Relaxed point defects in CrSZn4N4 (I-4)

Each is one defect in a periodic cell, named by the atoms that it adds and removes. Nearby atoms may have rearranged, and its site needn't be the most stable one. Unless it was free, the lattice is the bulk crystal's, which may come from another functional.

Li in place of one Zn atom (Cr8LiN32S8Zn31, charge +1), loosely relaxed in r2SCAN+rVV10:
80
Lattice="-7.339 7.339 0 -7.339 -7.339 0 -7.339 0 9.1953" pbc="T T T"
Zn -4.431 -1.616 0.132
Zn -2.824 1.655 0.147
Zn -9.936 1.761 0.147
Zn -11.9 -1.656 0.178
N -8.64 -6.695 0.99
N -13.452 -0.661 1.014
N -5.992 -0.659 0.982
N -8.556 0.595 1.024
S -7.448 -3.687 1.107
S -7.287 3.641 1.111
N -10.239 5.029 1.235
N -10.397 -2.375 1.317
N -4.302 2.379 1.292
N -12.153 2.673 2.021
Zn -5.313 0.851 2.123
Cr -10.53 3.602 2.142
Zn -9.357 -0.863 2.151
Zn -12.868 0.757 2.236
Zn -9.258 6.492 2.163
Cr -11.033 -3.67 2.307
Zn -6.564 -2.013 2.347
Zn -8.11 1.974 2.439
Zn -8.274 -5.32 2.465
Zn -13.852 -2.065 2.477
N -12.316 3.821 2.572
N -9.766 -4.312 3.326
N -12.309 -3.03 3.321
S -3.69 -0.097 3.398
S -11.028 0.087 3.38
N -9.533 3.04 3.4
N -15.319 -1.339 3.614
N -7.943 -1.298 3.581
N -14.214 1.215 3.614
N -6.653 1.267 3.603
Li -12.941 2.597 4.396
Zn -13.019 -4.519 4.454
Zn -8.954 -2.852 4.456
Cr -14.733 -0.028 4.63
Cr -7.326 0 4.595
Zn -8.926 4.55 4.564
Zn -10.176 -5.727 4.732
Zn -11.857 -1.611 4.717
Zn -10.148 1.675 4.772
Zn -11.754 5.962 5.069
N -13.379 -0.616 5.599
N -16.028 0.612 5.638
N -8.63 0.626 5.566
S -14.543 3.651 5.612
N -6.073 -0.591 5.672
S -14.618 -3.692 5.842
N -11.632 -4.961 5.894
N -10.37 -2.389 5.851
N -11.596 2.426 5.904
N -10.329 4.996 5.92
Zn -9.351 -0.873 6.7
Zn -12.662 0.901 6.687
Zn -12.655 -6.447 6.805
Zn -16.717 -0.806 6.845
Cr -10.983 -3.668 6.868
Zn -15.461 2.054 6.948
Cr -11.019 3.683 6.907
Zn -13.779 -1.954 7.046
Zn -8.274 1.982 7.039
Zn -13.856 5.269 7.025
N -17.003 3.061 7.845
N -12.237 -3.02 7.937
N -9.742 3.046 7.915
N -12.297 4.33 7.913
S -10.988 0.034 7.979
N -7.974 -1.276 8.148
N -14.09 -6.067 8.17
N -15.291 -1.293 8.195
S -18.357 0.103 8.201
N -14.026 1.274 8.167
Zn -13.307 -4.392 8.774
Zn -16.412 -2.772 9.018
Zn -12.986 2.791 9.003
Zn -16.236 4.521 8.956
Cr -14.634 -0.016 9.179
Cr -7.372 -0.009 9.188

Li in place of one Zn atom (Cr8LiN32S8Zn31, charge +3), loosely relaxed in r2SCAN+rVV10:
80
Lattice="-7.339 7.339 0 -7.339 -7.339 0 -7.339 0 9.1953" pbc="T T T"
Zn -4.457 -1.581 0.147
Zn -11.905 -1.717 0.177
Zn -2.855 1.676 0.169
N -8.646 -6.659 1.003
N -13.497 -0.759 0.975
N -5.979 -0.566 0.978
N -8.608 0.589 1.05
S -7.482 3.609 1.152
S -7.28 -3.649 1.255
N -10.393 -2.386 1.322
N -4.355 2.412 1.295
N -10.231 5.08 1.308
N -11.731 2.335 1.532
Cr -10.148 3.523 1.918
Zn -9.476 -0.843 2.163
Zn -12.884 0.564 2.238
Zn -5.279 0.892 2.171
Zn -9.261 6.585 2.221
Cr -11.054 -3.662 2.32
Zn -6.782 -1.742 2.301
N -11.938 3.178 2.376
Zn -8.256 -5.292 2.493
Zn -13.906 -2.113 2.484
Zn -8.046 1.841 2.49
N -9.793 -4.321 3.326
N -12.336 -3.005 3.325
S -3.728 -0.13 3.448
N -9.495 3.166 3.414
S -11.045 0.122 3.45
N -15.314 -1.315 3.628
N -8.054 -1.224 3.642
N -14.161 1.215 3.588
N -6.625 1.284 3.664
Li -12.909 2.645 4.317
Zn -13.026 -4.476 4.487
Zn -8.989 -2.852 4.462
Cr -14.717 0.002 4.633
Cr -7.361 0.033 4.646
Zn -8.904 4.623 4.643
Zn -10.203 -5.732 4.741
Zn -11.88 -1.61 4.734
Zn -10.134 1.725 4.799
Zn -11.798 5.937 5.13
N -13.382 -0.593 5.613
N -16.028 0.637 5.627
N -8.643 0.697 5.613
S -14.531 3.677 5.555
N -6.12 -0.59 5.696
N -11.646 -4.944 5.924
S -14.609 -3.671 5.893
N -10.389 -2.389 5.873
N -11.591 2.461 5.906
N -10.339 4.998 5.957
Zn -9.406 -0.815 6.684
Zn -12.667 0.944 6.671
Zn -12.705 -6.428 6.801
Zn -16.684 -0.808 6.833
Cr -11.004 -3.654 6.885
Zn -15.453 2.104 6.883
Cr -11.028 3.697 6.943
Zn -13.884 5.261 7.031
Zn -13.764 -1.914 7.062
Zn -8.292 2.019 7.093
N -17.009 3.056 7.877
N -12.354 4.292 7.931
N -12.232 -2.997 7.97
S -11.026 0.065 7.998
N -9.743 3.075 7.968
N -8.013 -1.23 8.112
S -18.422 -0.012 8.108
N -14.097 -6.056 8.206
N -15.285 -1.281 8.229
N -14.075 1.292 8.153
Zn -13.339 -4.372 8.745
Zn -16.256 4.587 8.837
Zn -13.053 2.787 9.031
Zn -16.329 -2.809 9.104
Zn -17.198 1.544 9.09
Cr -14.648 0.016 9.176
Cr -7.398 -0.002 9.193

Li in place of one Zn atom (Cr8LiN32S8Zn31, atomic moments summing to 0.8 μB), loosely relaxed in r2SCAN+rVV10:
80
Lattice="-7.339 7.339 0 -7.339 -7.339 0 -7.339 0 9.1953" pbc="T T T"
Cr -7.35 -7.324 0.009
Zn -4.439 -1.625 0.133
Zn -11.929 -1.671 0.195
Zn -2.809 1.657 0.152
N -8.634 -6.689 1.003
N -6.01 -0.674 0.981
N -13.435 -0.635 1.037
S -7.539 -3.635 1.083
N -8.558 0.603 1.054
S -7.277 3.64 1.108
N -10.239 5.028 1.179
N -10.42 -2.37 1.325
N -4.297 2.37 1.298
N -12.195 2.715 1.716
Zn -5.328 0.841 2.123
Zn -9.28 6.479 2.137
Zn -9.338 -0.881 2.172
Zn -12.759 0.831 2.212
Cr -10.707 3.69 2.208
Cr -11.035 -3.674 2.314
Zn -6.492 -2.1 2.387
Zn -8.233 -5.3 2.467
Zn -13.848 -2.044 2.475
Zn -8.127 2.011 2.467
N -12.424 3.735 2.681
N -9.761 -4.303 3.332
N -12.316 -3.038 3.327
S -3.694 -0.097 3.401
S -11.007 0.047 3.421
N -9.587 3.018 3.37
N -15.33 -1.333 3.6
N -7.911 -1.304 3.589
N -14.167 1.204 3.599
N -6.653 1.268 3.604
Li -12.899 2.672 4.352
Zn -13.027 -4.523 4.458
Zn -8.951 -2.842 4.467
Zn -8.958 4.528 4.509
Cr -14.722 -0.027 4.609
Cr -7.324 0.002 4.602
Zn -10.182 -5.719 4.728
Zn -11.861 -1.63 4.737
Zn -10.141 1.688 4.761
Zn -11.772 5.96 5.07
N -13.394 -0.639 5.602
N -16.023 0.627 5.616
N -8.618 0.637 5.582
S -14.532 3.66 5.614
N -6.071 -0.574 5.692
S -14.644 -3.685 5.811
N -11.634 -4.957 5.898
N -10.364 -2.392 5.877
N -11.601 2.41 5.918
N -10.342 4.982 5.899
Zn -9.345 -0.856 6.721
Zn -12.671 0.885 6.669
Zn -12.692 -6.401 6.819
Zn -16.705 -0.82 6.789
Cr -10.994 -3.667 6.887
Zn -15.443 2.064 6.922
Cr -11.028 3.674 6.901
Zn -13.855 5.276 7.035
Zn -13.793 -1.994 7.058
Zn -8.228 2.006 7.072
N -12.257 -3.038 7.922
N -9.748 3.043 7.905
N -16.996 3.051 7.864
N -12.303 4.32 7.916
S -11.001 0.04 7.986
S -18.382 0.042 8.146
N -14.06 -6.01 8.232
N -15.307 -1.275 8.183
N -7.953 -1.252 8.157
N -14.029 1.268 8.169
Zn -16.456 -2.748 8.986
Zn -12.98 2.777 9.006
Zn -16.239 4.542 8.983
Zn -13.133 -4.425 9.063
Cr -14.633 -0.024 9.187
Zn -17.15 1.611 9.16

Li in place of one Zn atom (Cr8LiN32S8Zn31, charge +2, atomic moments summing to 0.8 μB), loosely relaxed in r2SCAN+rVV10:
80
Lattice="-7.339 7.339 0 -7.339 -7.339 0 -7.339 0 9.1953" pbc="T T T"
Zn -4.455 -1.593 0.145
Zn -11.901 -1.701 0.178
Zn -2.839 1.667 0.157
N -8.64 -6.667 1.001
N -13.481 -0.729 0.98
N -5.976 -0.571 0.966
N -8.585 0.598 1.047
S -7.377 3.617 1.119
S -7.303 -3.65 1.228
N -10.246 5.074 1.232
N -10.387 -2.376 1.321
N -4.322 2.403 1.293
N -11.871 2.433 1.686
Cr -10.287 3.558 2.011
Zn -9.471 -0.821 2.162
Zn -12.878 0.636 2.213
Zn -5.283 0.891 2.162
Zn -9.273 6.536 2.179
Cr -11.038 -3.663 2.315
Zn -6.8 -1.744 2.273
Zn -8.259 -5.304 2.486
Zn -13.889 -2.1 2.477
Zn -8.083 1.92 2.483
N -12.031 3.28 2.577
N -9.776 -4.316 3.328
N -12.322 -3.018 3.32
S -3.711 -0.121 3.429
S -11.058 0.115 3.442
N -9.493 3.073 3.436
N -15.326 -1.331 3.613
N -8.051 -1.232 3.632
N -14.175 1.207 3.59
N -6.642 1.277 3.637
Li -12.937 2.62 4.373
Zn -13.024 -4.496 4.472
Zn -8.985 -2.846 4.461
Cr -14.728 -0.018 4.619
Cr -7.355 0.031 4.633
Zn -8.915 4.578 4.601
Zn -10.195 -5.732 4.735
Zn -11.881 -1.618 4.729
Zn -10.141 1.714 4.801
Zn -11.783 5.948 5.11
N -13.389 -0.608 5.604
N -16.027 0.623 5.624
N -8.639 0.674 5.61
S -14.536 3.687 5.566
N -6.106 -0.592 5.685
N -11.641 -4.95 5.908
S -14.609 -3.674 5.872
N -10.39 -2.387 5.864
N -11.595 2.441 5.928
N -10.336 4.991 5.938
Zn -9.386 -0.841 6.697
Zn -12.671 0.918 6.678
Zn -12.689 -6.433 6.796
Zn -16.693 -0.816 6.83
Cr -10.995 -3.661 6.879
Zn -15.448 2.094 6.878
Cr -11.021 3.69 6.935
Zn -13.879 5.268 7.039
Zn -13.771 -1.933 7.058
Zn -8.281 2.015 7.079
N -16.995 3.059 7.844
N -12.329 4.311 7.92
N -12.235 -3.005 7.956
S -11.014 0.051 7.991
N -9.734 3.073 7.96
N -8.005 -1.251 8.134
S -18.398 0.032 8.14
N -14.062 1.296 8.148
N -14.09 -6.055 8.194
N -15.285 -1.281 8.219
Zn -13.312 -4.386 8.766
Zn -16.266 4.558 8.914
Zn -13.024 2.794 9.02
Zn -16.338 -2.799 9.089
Zn -17.17 1.597 9.119
Cr -14.644 0.02 9.169
Cr -7.39 -0.005 9.189
